Relaxed structures from a DFT study of SiCl2 adsorbed on amorphous HfO2 with 6.7 OH per nm²

They can include metastable forms and reference structures, such as a clean host or a free molecule. Learned potentials proposed many of the starting structures, and made any amorphous part.

A slab (Cl2H14Hf28O63Si), relaxed in r2SCAN+rVV10 with the first 49 atoms held:
108
Lattice="11.0452 0 0 -0.3012 10.8186 0 0 0 34" pbc="T T F"
H 3.936 6.808 5
O 4.146 7.473 5.655
H 0.503 1.544 6.021
H 2.618 3.776 6.006
O 1.034 0.885 6.479
O 1.971 3.436 6.627
H 6.892 8.544 6.691
O 1.544 9.102 6.869
O 9.528 8.735 7.066
Hf 3.057 7.979 7.209
H 4.377 10.627 7.22
O 2.018 6.307 7.3
O 4.565 9.685 7.311
O 6.901 8.257 7.61
Hf -0.088 9.996 7.559
O 10.165 4.413 7.75
Hf 2.333 1.742 7.914
O 4.261 1.958 7.916
Hf 1.026 4.792 7.981
H 6.879 6.044 7.958
O 9.872 0.572 8.287
O 6.962 5.309 8.578
O 7.571 2.533 8.751
Hf 8.725 8.243 8.782
O 1.72 0.124 8.932
Hf 5.617 9.168 9.042
O 1.548 3.061 9.13
Hf 8.717 4.309 9.109
O 3.958 7.954 9.117
Hf 5.618 2.347 9.356
O 9.403 6.454 9.389
O 10.53 9.066 9.431
O 5.564 0.263 9.567
Hf 8.797 1.012 9.78
O 7.66 9.826 9.836
O 0.983 5.385 9.872
O 5.046 4.194 9.951
O 6.887 7.56 9.973
O 9.74 2.813 10.215
Hf 6.206 5.764 10.69
O 1.466 8.172 10.661
Hf 0.733 10.249 10.7
Hf -0.152 6.857 10.828
Hf 0.517 3.438 10.92
O 7.726 4.499 10.956
O 4.279 2.079 11.061
O 6.846 1.814 11.203
Hf 3.387 7.977 11.179
O 5.192 9.052 11.168
O 9.946 0.167 11.269
O 0.972 1.472 11.336
O 4.165 6.114 11.319
Hf 5.173 0.311 11.648
O 10.296 5.037 11.591
O 2.792 10.174 11.556
Hf 4.015 4.008 11.753
O 9.402 8.095 11.819
Hf 7.376 8.68 11.765
O 2.083 3.841 12.156
O 6.749 6.868 12.472
O 6.695 10.443 12.512
Hf 7.471 3.123 12.604
O 5.771 4.271 12.577
O 0.447 9.898 12.731
O 0.413 6.859 12.907
Hf 10.779 1.055 12.986
O -0.081 3.148 13.224
O 3.029 8.103 13.249
O 8.854 1.736 13.294
O 4.421 0.163 13.53
Hf 10.244 5.148 13.575
O 8.286 4.711 13.81
H 5.76 4.933 13.816
Hf 10.163 8.595 13.768
Hf 2.255 10.084 13.759
O 7.898 8.725 13.907
O 6.488 1.875 13.967
O 3.197 5.183 13.951
O 1.566 1.219 14.063
Hf 7.907 0.153 14.165
Hf 1.845 3.302 14.154
O 3.895 2.88 14.31
Hf 7.474 6.647 14.397
Hf 1.938 6.804 14.379
O 9.614 10.508 14.378
O 9.504 6.824 14.61
O 0.766 5.047 14.81
O 5.835 5.361 14.758
O 1 8.604 14.859
Hf 4.944 1.316 15.107
Hf 4.178 4.633 15.673
O 3.147 10.661 15.69
O 6.641 0.189 15.804
O 2.357 3.611 16.232
O 3.06 6.421 16.154
O 6.946 7.165 16.279
H 6.534 10.255 16.482
H 2.712 10.502 16.532
O 5.063 2.851 16.558
H 1.685 4.171 16.637
H 3.405 7.081 16.784
H 6.091 5.978 16.985
H 5.637 2.97 17.319
O 5.373 5.394 17.395
Si 6.9 8.431 17.358
H 4.985 5.996 18.055
Cl 4.71 8.287 18.076
Cl 7.794 7.54 19.059

A slab (Cl2H14Hf28O63Si), relaxed in r2SCAN+rVV10 with the first 49 atoms held:
108
Lattice="11.0452 0 0 -0.3012 10.8186 0 0 0 34" pbc="T T F"
H 3.936 6.808 5
O 4.146 7.473 5.655
H 0.503 1.544 6.021
H 2.618 3.776 6.006
O 1.034 0.885 6.479
O 1.971 3.436 6.627
H 6.892 8.544 6.691
O 1.544 9.102 6.869
O 9.528 8.735 7.066
Hf 3.057 7.979 7.209
H 4.377 10.627 7.22
O 2.018 6.307 7.3
O 4.565 9.685 7.311
O 6.901 8.257 7.61
Hf -0.088 9.996 7.559
O 10.165 4.413 7.75
Hf 2.333 1.742 7.914
O 4.261 1.958 7.916
Hf 1.026 4.792 7.981
H 6.879 6.044 7.958
O 9.872 0.572 8.287
O 6.962 5.309 8.578
O 7.571 2.533 8.751
Hf 8.725 8.243 8.782
O 1.72 0.124 8.932
Hf 5.617 9.168 9.042
O 1.548 3.061 9.13
Hf 8.717 4.309 9.109
O 3.958 7.954 9.117
Hf 5.618 2.347 9.356
O 9.403 6.454 9.389
O 10.53 9.066 9.431
O 5.564 0.263 9.567
Hf 8.797 1.012 9.78
O 7.66 9.826 9.836
O 0.983 5.385 9.872
O 5.046 4.194 9.951
O 6.887 7.56 9.973
O 9.74 2.813 10.215
Hf 6.206 5.764 10.69
O 1.466 8.172 10.661
Hf 0.733 10.249 10.7
Hf -0.152 6.857 10.828
Hf 0.517 3.438 10.92
O 7.726 4.499 10.956
O 4.279 2.079 11.061
O 6.846 1.814 11.203
Hf 3.387 7.977 11.179
O 5.192 9.052 11.168
O 9.952 0.15 11.259
O 0.977 1.477 11.32
O 4.181 6.115 11.337
O 2.771 10.167 11.541
Hf 5.176 0.303 11.646
O 10.299 5.042 11.592
Hf 4.03 3.994 11.78
O 9.407 8.076 11.787
Hf 7.397 8.744 11.758
O 2.085 3.884 12.159
O 6.748 6.931 12.486
Hf 7.476 3.096 12.63
O 5.786 4.247 12.605
O 6.66 10.459 12.566
O 0.406 9.911 12.735
Hf 10.791 1.082 12.94
O 0.369 6.878 12.933
O 8.849 1.649 13.24
O 10.956 3.145 13.188
O 3 8.107 13.241
O 4.377 0.17 13.501
Hf 10.208 5.128 13.574
Hf 2.232 10.078 13.742
O 8.272 4.662 13.795
Hf 10.177 8.52 13.758
O 8.053 8.865 13.841
H 5.816 4.817 13.93
O 1.548 1.236 14.03
O 3.217 5.218 14.018
O 6.529 1.848 14.083
O 3.883 2.861 14.243
Hf 1.859 3.319 14.155
Hf 7.889 0.157 14.266
Hf 7.385 6.672 14.369
Hf 1.936 6.784 14.386
O 9.421 6.796 14.595
O 9.782 10.582 14.597
O 0.745 5.031 14.796
O 5.903 5.264 14.851
O 0.976 8.61 14.858
Hf 4.875 1.311 15.083
O 6.037 10.595 15.607
O 3.016 10.723 15.685
Hf 4.19 4.678 15.812
O 6.469 7.71 15.802
H 5.964 9.647 15.848
O 2.38 3.554 16.225
O 2.938 6.456 16.178
Si 10.607 0.046 16.26
H 2.633 0.036 16.353
H 5.922 7.224 16.438
Cl 8.836 1.541 16.467
O 5.069 2.817 16.573
H 1.7 4.048 16.696
H 3.102 6.909 17.008
Cl 9.27 9.126 17.018
H 5.732 2.84 17.267
O 4.913 5.567 17.466
H 5.606 5.241 18.042

A slab (Cl2H14Hf28O63Si), relaxed in r2SCAN+rVV10 with the first 49 atoms held:
108
Lattice="11.0452 0 0 -0.3012 10.8186 0 0 0 34" pbc="T T F"
H 3.936 6.808 5
O 4.146 7.473 5.655
H 0.503 1.544 6.021
H 2.618 3.776 6.006
O 1.034 0.885 6.479
O 1.971 3.436 6.627
H 6.892 8.544 6.691
O 1.544 9.102 6.869
O 9.528 8.735 7.066
Hf 3.057 7.979 7.209
H 4.377 10.627 7.22
O 2.018 6.307 7.3
O 4.565 9.685 7.311
O 6.901 8.257 7.61
Hf -0.088 9.996 7.559
O 10.165 4.413 7.75
Hf 2.333 1.742 7.914
O 4.261 1.958 7.916
Hf 1.026 4.792 7.981
H 6.879 6.044 7.958
O 9.872 0.572 8.287
O 6.962 5.309 8.578
O 7.571 2.533 8.751
Hf 8.725 8.243 8.782
O 1.72 0.124 8.932
Hf 5.617 9.168 9.042
O 1.548 3.061 9.13
Hf 8.717 4.309 9.109
O 3.958 7.954 9.117
Hf 5.618 2.347 9.356
O 9.403 6.454 9.389
O 10.53 9.066 9.431
O 5.564 0.263 9.567
Hf 8.797 1.012 9.78
O 7.66 9.826 9.836
O 0.983 5.385 9.872
O 5.046 4.194 9.951
O 6.887 7.56 9.973
O 9.74 2.813 10.215
Hf 6.206 5.764 10.69
O 1.466 8.172 10.661
Hf 0.733 10.249 10.7
Hf -0.152 6.857 10.828
Hf 0.517 3.438 10.92
O 7.726 4.499 10.956
O 4.279 2.079 11.061
O 6.846 1.814 11.203
Hf 3.387 7.977 11.179
O 5.192 9.052 11.168
O 9.955 0.176 11.256
O 0.985 1.477 11.335
O 4.171 6.117 11.326
Hf 5.173 0.304 11.648
O 10.286 5.037 11.576
O 2.791 10.183 11.557
Hf 4.023 3.997 11.764
O 9.405 8.108 11.845
Hf 7.395 8.683 11.762
O 2.084 3.894 12.161
O 6.772 6.858 12.452
O 6.712 10.446 12.502
Hf 7.469 3.124 12.593
O 5.777 4.287 12.581
O 0.439 9.899 12.735
O 0.421 6.846 12.904
Hf 10.775 1.062 12.978
O -0.071 3.147 13.197
O 3.022 8.113 13.247
O 8.849 1.748 13.295
O 4.444 0.122 13.54
Hf 10.256 5.133 13.559
O 8.286 4.704 13.795
H 5.732 4.976 13.814
Hf 10.163 8.613 13.83
Hf 2.25 10.088 13.754
O 7.862 8.706 13.944
O 6.49 1.877 13.968
O 3.21 5.233 14.009
O 1.557 1.228 14.065
Hf 7.886 0.163 14.168
O 3.896 2.889 14.23
Hf 1.865 3.313 14.151
Hf 7.495 6.614 14.341
O 9.59 10.526 14.348
Hf 1.922 6.803 14.363
O 9.504 6.796 14.564
O 5.827 5.417 14.746
O 0.761 5.025 14.809
O 1.002 8.623 14.86
Hf 4.916 1.355 15.076
O 3.098 10.728 15.7
O 6.586 0.165 15.791
Hf 4.196 4.717 15.758
O 2.398 3.6 16.229
O 2.934 6.445 16.199
O 7.05 7.067 16.362
O 5.074 2.886 16.535
H 6.387 10.217 16.459
H 2.502 10.787 16.453
H 1.71 4.15 16.624
H 6.327 6.422 16.789
H 3.089 7.012 16.957
Cl 9.435 8.68 17.097
H 5.706 3.009 17.248
O 5.282 5.553 17.304
Si 7.289 8.48 17.351
H 5.173 5.771 18.232
Cl 7.159 7.522 19.255
